Relaxed structures: amorphous Ta51Ba23Si15Zr11 oxide

A learned potential made each cell by melting and quenching, and DFT then relaxed it at 0 K.

A cell of the glass, with its volume free (Ba7O65Si5Ta16Zr4), relaxed in r2SCAN+rVV10:
97
Lattice="11.1764 0 0 0 11.1764 0 0 0 11.1764" pbc="T T T"
O 9.644 7.507 0.004
O 4.202 8.876 0.162
O 10.006 0.285 0.301
Ta 9.781 9.415 0.319
Ba 6.626 7.894 0.519
O 8.831 4.566 0.631
O 3.556 5.952 0.657
O 0.983 2.602 0.838
Ta 4.288 10.767 0.789
Ta 7.11 3.718 1.124
O 0.34 5.426 1.117
O 7.605 1.951 1.158
O 0.23 9.413 1.203
O 6.163 5.556 1.289
Ta 3.026 7.752 1.278
O 3.608 1.184 1.657
O 8.577 9.358 1.831
O 5.765 10.515 1.781
O 1.019 0.536 2.05
O 2.917 3.894 2.008
O 3.024 9.747 2.131
O 5.486 3.442 2.227
Ta 4.488 5.194 2.194
Ta 2.218 2.196 2.475
O 1.611 7.689 2.512
O 4.36 7.155 2.605
Ba 9.626 1.592 2.762
O 8.05 4.053 2.924
O 8.689 6.81 2.91
Zr 1.131 9.778 2.899
Si 8.13 5.491 3.668
Ba 0.48 5.623 3.682
Ta 8.489 8.798 3.693
O 0.901 2.718 3.853
O 6.581 8.408 3.914
O 10.491 8.93 3.863
O 3.933 4.904 4.081
O 3.026 1.473 4.219
Ba 4.536 10.141 4.206
O 6.619 5.747 4.281
O 8.444 10.521 4.401
O 0.533 11.116 4.679
Ba 6.104 2.899 4.768
O 1.895 9.025 4.872
O 8.601 1.992 5.026
O 9.108 5.224 4.954
Ta 1.43 1.41 5.428
O 8.356 7.753 5.517
Si 3.705 5.288 5.612
Ta 6.367 7.255 5.552
Ta 0.218 9.074 5.659
O 10.828 7.272 5.799
O 6.555 0.382 5.875
O 2.136 5.598 5.919
O 4.608 6.582 5.953
Ta 8.562 0.58 6.158
O 0.117 2.32 6.41
O 4.09 3.922 6.426
O 5.802 8.963 6.374
O 9.972 10.363 6.459
Ta 9.25 6.21 6.66
O 2.397 0.702 6.894
O 10.901 5.129 6.917
O 7.166 6.167 6.964
Si 6.234 10.384 7.003
Si 1.29 5.389 7.321
O 6.258 3.083 7.599
O 0.47 9.011 7.554
O 7.719 10.308 7.647
O 9.047 1.575 7.725
Si 4.722 3.513 7.904
O 8.747 4.536 7.89
O 5.085 10.989 7.887
O 1.542 3.966 8.002
Zr 10.541 3.225 8.056
O 9.377 7.481 8.098
O 1.607 6.659 8.284
Zr 9.577 9.394 8.325
Zr 3.398 0.416 8.74
O 3.834 2.446 8.718
O 4.964 4.933 8.704
Ta 6.965 4.879 8.784
O 2.885 9.488 8.765
Ta 1.499 8.405 9.155
O 0.079 1.944 9.547
O 10.765 4.759 9.654
O 7.315 6.329 9.761
O 11.077 9.447 9.825
Ba 7.314 1.052 9.851
O 8.5 9.74 10.05
O 4.842 0.35 10.347
O 6.889 3.665 10.312
Ba 2.228 4.322 10.44
O 2.178 0.246 10.491
O 1.821 7.663 10.849
Ta 0.565 1.006 11.099
Ta 10.145 5.653 11.156

A cell of the glass, with its volume free (Ba8O69Si5Ta18Zr3), relaxed in r2SCAN+rVV10:
103
Lattice="11.6284 0 0 0 11.6284 0 0 0 11.6284" pbc="T T T"
O 9.008 0.294 0.067
Ta 9.777 2.097 0.289
O 6.047 6.896 0.399
O 7.817 2.934 0.578
Ta 8.731 5.226 0.578
Zr 2.666 3.112 0.7
O 9.611 6.893 0.676
O 11.538 1.6 0.772
O 3.263 5.198 0.788
O 2.797 1.086 0.895
O 10.152 4.024 0.862
O 10.044 9.793 0.926
O 5.738 0.851 1.025
Ba 1.176 10.652 1.069
Si 9.728 8.281 1.511
O 1.233 3.505 2.02
O 7.517 5.426 2.001
O 4.028 2.889 2.197
O 3.685 10.532 2.224
Ta 4.185 0.994 2.262
O 8.326 8.413 2.297
O 9.588 1.901 2.438
O 4.489 7.345 2.463
O 11.005 8.181 2.5
Zr 6.644 7.296 2.581
Ba 7.821 11.109 2.589
Ta 11.453 2.357 2.753
O 6.009 9.237 3.108
O 2.074 8.481 3.281
Ta 4.15 9.07 3.347
O 5.877 1.161 3.446
Ba 2.848 5.392 3.374
O 0.544 0.889 3.495
Ba 7.348 3.589 3.837
O 3.512 0.872 4.037
O 0.231 6.109 4.004
Ta 0.443 8.081 4.039
O 11.063 3.553 4.229
O 7.239 6.74 4.427
O 4.904 4.332 4.687
O 9.354 5.371 4.839
O 11.463 9.744 4.789
Si 10.956 5.034 4.878
O 4.393 10.392 4.906
O 2.274 3.333 5.113
O 3.971 7.984 5.11
O 7.031 11.345 5.148
Ta 5.156 0.673 5.174
O 9.566 7.893 5.432
Si 8.474 6.651 5.52
O 6.49 2.139 5.794
Ba 1.643 0.742 5.911
Ta 3.783 3.766 6.026
O 0.712 7.781 6.013
O 4.077 1.775 6.3
O 6.512 8.879 6.303
O 11.499 5.152 6.395
O 2.97 5.602 6.426
Ta 4.569 9.075 6.486
Ta 10.781 9.072 6.536
O 9.26 10.319 6.713
Ta 7.394 10.496 6.774
O 8.118 6.339 7.046
O 5.306 11.117 7.042
O 8.671 3.176 7.234
Zr 1.386 6.245 7.282
O 3.03 9.88 7.41
Ta 7.006 2.584 7.543
O 5.421 3.861 7.576
O 0.11 10.287 7.608
O 7.412 0.721 7.829
O 3.042 3.538 7.996
O 0.73 2.233 8.226
O 10.647 7.933 8.158
O 4.58 8.069 8.167
Ba 10.216 0.849 8.315
Ba 9.887 4.97 8.565
O 6.928 10.02 8.629
O 1.644 7.812 8.682
Si 1.609 3.403 8.829
O 0.975 4.902 8.822
O 4.669 1.478 8.989
Ta 5.631 11.412 9.046
Ta 3.123 9.032 9.18
Ta 4.531 3.429 9.303
Ba 7.073 7.515 9.292
O 6.602 3.006 9.535
Ta 0.062 8.988 9.504
O 4.679 5.331 9.928
O 4.386 10.362 9.92
O 1.666 10.036 9.997
O 10.348 10.396 10
O 9.862 2.549 10.149
O 2.476 3.191 10.233
O 6.802 0.477 10.355
O 8.169 5.341 10.487
O 3.51 7.873 10.776
O 11.584 8.142 11.046
O 8.015 9.366 11.009
Si 9.221 10.343 11.206
Ta 6.412 2.042 11.334
O 4.783 3.031 11.286
Ta 4.363 6.373 11.472

A cell of the glass, with its volume free (Ba8O66Si5Ta16Zr4), relaxed in r2SCAN+rVV10:
99
Lattice="11.4616 0 0 0 11.4616 0 0 0 11.4616" pbc="T T T"
Si 1.624 7.444 0.217
O 4.603 10.411 0.261
O 2.682 6.324 0.64
Zr 10.139 7.64 0.589
Ta 6.422 3.927 0.893
O 5.036 5.194 1.083
O 0.912 8.334 1.438
O 7.004 10.55 1.412
O 9.744 11.347 1.508
O 0.861 0.977 1.737
O 6.483 2.191 1.737
O 3.598 0.771 1.988
O 10.088 6.008 1.982
Ta 4.9 10.593 2.038
O 7.643 4.593 2.17
O 9.389 8.63 2.228
Ba 1.064 4.416 2.407
O 5.135 8.784 2.587
Ta 8.411 10.155 2.647
O 9.763 2.343 2.781
Ta 10.798 0.647 2.903
O 3.019 10.091 3.015
Ta 8.675 5.856 3.207
O 7.154 6.933 3.242
Ta 2.257 0.509 3.303
Si 6.132 1.816 3.316
Zr 1.487 8.751 3.346
O 5.792 0.249 3.375
O 2.161 6.866 3.413
O 0.649 10.716 3.585
O 0.743 1.816 4.023
O 5.079 2.808 3.962
O 7.362 9.42 4.012
O 9.478 11.085 3.995
O 7.508 1.948 4.193
Si 8.938 2.684 4.15
Ta 5.857 7.998 4.159
O 2.914 4.496 4.331
O 8.75 4.286 4.411
O 4.536 6.678 4.424
Si 3.023 6.085 4.58
O 3.149 1.004 4.822
O 11.338 4.293 4.769
O 9.467 6.571 4.821
O 0.574 8.454 5.115
O 4.75 9.399 5.314
O 9.728 2.133 5.422
Zr 3.91 3.08 5.604
Ta 0.303 2.424 5.93
Ta 10.126 5.044 6.007
O 2.316 6.562 5.956
O 6.641 7.758 6.009
Ba 9.101 8.882 6.048
O 2.074 2.811 6.502
O 4.754 4.665 6.455
O 0.172 0.785 6.671
Ta 1.033 7.727 6.833
Ta 5.493 8.99 6.95
O 11.036 6.398 6.972
O 8.546 4.646 7.082
Ba 7.803 1.198 7.192
O 11 3.7 7.198
O 4.773 1.966 7.26
O 6.848 10.189 7.305
Ba 2.507 0.121 7.378
O 2.412 8.96 7.466
O 4.603 7.288 7.592
O 11.199 8.999 7.688
Zr 5.195 5.41 8.177
O 6.426 3.707 8.549
O 1.806 6.818 8.525
O 4.55 9.487 8.724
O 8.785 8.369 8.75
Ta 8.221 4.293 8.957
O 7.049 6.261 9.033
Ta 3.276 7.973 8.982
O 9.193 2.767 9.115
O 3.841 4.164 9.142
O 9.077 11.159 9.1
Ta 4.899 2.229 9.181
Ba 0.61 4.674 9.244
Ta 10.529 9.998 9.202
O 0.5 11.112 9.366
O 9.468 5.746 9.493
Si 8.415 7.035 9.549
O 6.357 1.123 9.607
O 3.411 1.242 9.567
O 4.177 6.472 9.93
Ba 6.692 9.953 10.17
O 2.341 8.509 10.639
O 10.509 9.271 10.931
O 5.034 3.24 11.041
O 7.662 4.005 10.961
Ta 3.725 4.861 11.097
O 0.278 6.701 11.115
O 8.358 7.418 11.148
Ba 8.589 1.386 11.178
Ba 2.171 11.277 11.25
O 2.204 3.894 11.39

A cell of the glass, with its volume free (Ba8O69Si5Ta18Zr3), relaxed in r2SCAN+rVV10:
103
Lattice="11.7084 0 0 0 11.7084 0 0 0 11.7084" pbc="T T T"
O 5.964 9.811 0.102
Ba 10.565 1.066 0.417
Si 4.524 9.104 0.385
O 11.648 7.687 0.892
Ba 9.011 7.852 0.967
O 2.862 4.599 1.104
O 7.794 11.493 1.232
O 10.462 10.339 1.285
O 2.303 11.66 1.323
O 4.274 2.147 1.482
O 0.877 2.775 1.603
O 9.802 3.15 1.707
O 5.21 6.038 1.733
O 4.382 9.199 2.028
O 2.271 7.085 2.233
O 11.08 5.702 2.251
Ta 2.785 2.831 2.379
Ba 6.642 3.445 2.458
Ta 3.535 5.668 2.478
Ta 11.22 3.869 2.626
Ta 0.399 7.439 2.645
O 6.87 8.2 2.828
Si 7.594 11.552 2.9
O 0.963 9.451 2.957
Si 5.594 9.221 3.112
Ta 10.736 10.205 3.059
O 6.209 10.709 3.218
O 4.077 3.978 3.318
O 10.446 8.31 3.266
Zr 2.013 11.309 3.303
O 1.626 4.426 3.36
O 0.058 0.111 3.47
O 7.562 1.323 3.462
O 8.917 10.795 3.488
O 2.42 1.548 3.661
O 10.671 3.574 4.344
O 6.617 5.498 4.301
O 3.192 6.208 4.535
O 0.549 6.423 4.517
O 5.076 8.442 4.477
Ta 6.888 7.228 4.562
Si 1.766 5.38 4.692
O 8.735 7.353 4.867
O 3.405 11.075 4.923
Ba 9.676 1.27 5.318
O 1.716 8.745 5.417
O 10.653 10.176 5.509
O 1.819 4.426 5.969
Zr 3.494 7.923 5.994
O 7.874 10.482 6.023
Ba 10.389 5.406 6.285
Zr 9.023 8.798 6.301
O 6.815 7.924 6.411
O 0.273 2.182 6.51
Ta 0.372 9.415 6.494
O 3.113 1.604 6.817
O 10.909 7.984 6.786
O 1.438 11.204 6.791
Ta 3.542 11.373 6.762
Ta 1.82 2.942 7.191
O 4.783 6.704 7.187
O 3.642 9.489 7.18
O 5.416 11.465 7.27
O 7.901 1.13 7.413
O 9.488 3.196 7.351
O 2.308 6.909 7.37
O 7.241 5.133 7.666
Ta 7.255 11.209 7.661
O 8.743 7.254 7.88
Ta 6.598 6.753 8.013
O 0.275 4.154 8.246
O 10.782 0.574 8.332
O 8.621 9.708 8.257
Ta 10.87 2.585 8.391
O 2.989 4.13 8.424
O 0.32 9.745 8.425
Ta 3.406 5.92 8.558
Ta 0.852 11.634 8.656
O 1.199 1.908 8.875
O 2.813 11.469 9.051
Ba 7.551 3.105 9.151
Si 8.665 8.315 9.165
O 5.105 2.397 9.349
O 5.278 5.983 9.476
O 7.1 7.929 9.554
O 7.319 11.427 9.738
O 10.252 2.773 10.139
O 2.495 6.308 10.095
O 9.767 8.251 10.282
Ba 0.894 8.37 10.48
O 0.818 11.362 10.634
Ba 1.214 4.087 10.78
O 2.793 1.895 11.037
Ta 4.726 2.33 11.094
Ta 2.685 11.657 11.143
O 4.707 0.246 11.183
O 3.239 9.774 11.373
Ta 6.605 11.586 11.423
O 5.221 4.155 11.485
Ta 5.641 5.997 11.464
O 4.622 7.628 11.52
O 6.612 1.816 11.627
O 7.414 5.973 11.675

A cell of the glass, with its volume free (Ba7O65Si5Ta16Zr4), relaxed in r2SCAN+rVV10:
97
Lattice="11.1318 0 0 0 11.1318 0 0 0 11.1318" pbc="T T T"
O 5.136 1.649 0.03
O 2.567 3.539 0.016
Zr 4.588 4.019 0.256
Ta 8.82 7.968 0.296
O 1.221 8.119 0.345
O 6.608 3.496 0.625
Ba 0.308 5.223 0.754
O 7.328 6.885 0.761
O 0.148 2.202 0.882
O 2.89 1.031 1.231
O 8.977 4.477 1.193
Ta 5.349 7.257 1.234
O 8.95 9.63 1.291
O 5.648 10.797 1.321
O 8.018 1.163 1.365
O 3.477 6.951 1.422
O 3.287 9.594 1.487
Ta 6.306 1.656 1.659
O 9.931 7.34 1.659
O 5.569 5.401 1.846
O 4.526 3.009 2.084
Ta 7.412 4.631 2.149
Ta 2.101 8.144 2.154
O 0.611 9.345 2.637
O 5.629 8.297 2.767
O 1.536 6.424 2.939
Ta 9.92 9.303 2.95
Zr 4.626 10.146 3.016
O 7.198 3.018 3.061
O 5.406 0.961 3.318
Ba 9.955 2.222 3.297
Ta 3.491 2.113 3.419
O 2.021 3.438 3.379
O 10.651 4.919 3.485
O 7.993 5.783 3.614
O 9.515 10.862 3.741
O 2.983 8.686 3.796
O 2.945 0.267 3.874
O 9.594 8.026 4.337
Ta 1.433 5.054 4.352
Ta 9.682 6.149 4.538
O 4.235 2.677 4.922
O 4.787 9.94 5.067
Ta 2.815 9.926 5.389
O 0.87 10.196 5.436
Ba 6.781 0.877 5.537
O 8.691 2.711 5.514
O 2.806 5.554 5.521
O 0.382 6.382 5.502
O 0.544 3.732 5.625
Ba 5.581 7.575 5.599
O 7.484 9.212 5.625
O 9.04 5.385 6.102
O 2.731 8.399 6.477
Si 8.578 3.854 6.607
O 9.684 10.383 6.738
Si 0.087 10.798 6.703
O 3.148 0.014 6.828
O 0.351 1.265 6.808
Si 8.382 9.424 6.891
Ba 4.593 4.045 6.968
Zr 1.891 6.674 7.183
O 7.151 4.141 7.267
O 2.425 2.637 7.384
Ta 0.488 3.307 7.426
O 5.376 1.579 7.508
O 4.056 6.49 7.748
O 8.838 8.047 7.671
O 9.733 3.576 7.816
O 7.512 10.296 7.988
Ta 2.187 0.953 8.125
O 1.15 4.926 8.06
O 0.299 7.814 8.141
O 0.89 10.415 8.123
O 5.663 8.428 8.38
Si 9.972 7.849 8.803
Si 6.578 9.562 9.124
Ta 5.863 1.715 9.251
O 0.787 2.033 9.27
O 2.274 7.232 9.295
O 7.661 1.94 9.351
Ta 4.181 7.493 9.373
O 5.222 3.545 9.481
O 3.217 9.403 9.617
O 5.689 10.826 9.648
O 3.276 1.06 9.654
Ba 7.83 4.61 9.684
Ta 1.281 9.078 9.84
O 9.508 6.718 9.907
O 10.253 9.047 9.928
O 7.634 9.007 10.199
Ba 9.485 0.495 10.481
O 4.815 6.033 10.483
O 1.248 10.796 10.663
O 5.116 8.523 10.938
Ta 1.698 1.818 11.126
Zr 4.095 10.761 11.103

A cell of the glass, with its volume free (Ba7O65Si5Ta16Zr4), relaxed in r2SCAN+rVV10:
97
Lattice="11.1089 0 0 0 11.1089 0 0 0 11.1089" pbc="T T T"
O 3.782 3.19 0.001
Ta 4.958 4.843 0.134
Zr 2.278 7.251 0.099
O 8.101 6.996 0.339
O 0.21 10.964 0.381
O 10.763 8.079 0.512
Si 2.494 2.363 0.599
O 3.29 5.661 0.806
Si 4.604 9.641 0.837
O 6.183 1.474 0.929
O 1.246 3.344 0.947
O 3.345 8.65 1.129
O 6.009 8.817 1.1
O 10.202 5.598 1.555
O 8.555 3.447 1.66
Ta 1.061 5.055 1.81
O 6.077 5.988 1.942
Ba 8.727 0.525 2.017
O 2.985 1.694 1.988
O 4.51 10.763 2.024
O 5.188 3.679 2.134
O 1.246 6.95 2.088
Ta 7.111 7.76 2.217
O 8.699 8.872 2.161
Ta 4.986 1.572 2.351
Ta 10.223 7.651 2.351
Ba 1.732 10.406 2.703
Ta 9.027 4.48 2.985
Si 5.834 4.848 3.096
O 0.066 1.229 3.202
O 2.4 4.752 3.203
O 8.679 6.559 3.187
O 11.061 4.27 3.348
O 11.031 8.683 3.526
O 6.097 1.096 3.676
O 6.429 8.169 3.84
O 7.209 4.492 3.865
O 9.229 3.036 4.336
O 4.857 5.316 4.295
Ta 11.062 2.495 4.46
O 4.142 2.67 4.612
O 8.619 0.156 4.715
Ta 3.229 4.404 4.831
O 2.648 0.229 4.98
O 1.638 3.167 5.287
Ba 4.679 9.472 5.455
Ba 6.931 2.263 5.823
Ba 7.599 6.943 5.906
O 0.059 9.87 5.913
Ta 3.176 1.607 6.067
O 10.731 1.591 6.11
O 2.844 5.717 6.126
O 10.342 7.029 6.148
Ta 9.657 11.041 6.162
O 4.699 0.758 6.751
O 8.906 4.512 6.753
O 5.128 7.379 6.802
O 8.892 9.193 6.952
O 3.798 3.545 7.059
Ba 0.437 5.036 7.166
Ta 10.805 8.459 7.164
O 1.591 8.101 7.385
O 6.327 5.041 7.476
O 6.262 10.153 7.543
O 8.65 0.631 7.598
Zr 4.395 5.84 7.619
O 2.296 1.59 7.749
O 3.534 9.736 8.067
Ta 7.982 4.492 8.308
O 7.44 2.703 8.504
Si 2.587 8.537 8.586
O 10.729 10.222 8.552
Zr 8.057 10.037 8.712
Ta 4.994 10.955 8.678
Ta 3.206 2.947 8.983
O 1.651 3.9 9.031
O 10.434 7.599 9.016
O 8.021 6.296 9.117
O 3.264 7.145 9.142
O 4.89 1.718 9.186
Ba 10.907 1.895 9.343
O 9.705 4.477 9.424
O 4.319 4.64 9.382
O 6.902 8.536 9.421
O 6.724 0.167 9.689
O 1.686 8.894 9.929
Si 7.077 7.159 10.15
O 2.225 1.565 10.331
Ta 6.959 2.003 10.286
Zr 9.929 6.21 10.442
Ta 10.828 9.618 10.374
O 5.655 6.472 10.464
O 8.98 9.889 10.536
O 4.519 10.222 10.453
O 8.672 1.705 10.735
O 6.551 3.887 10.743
O 0.825 5.804 10.909
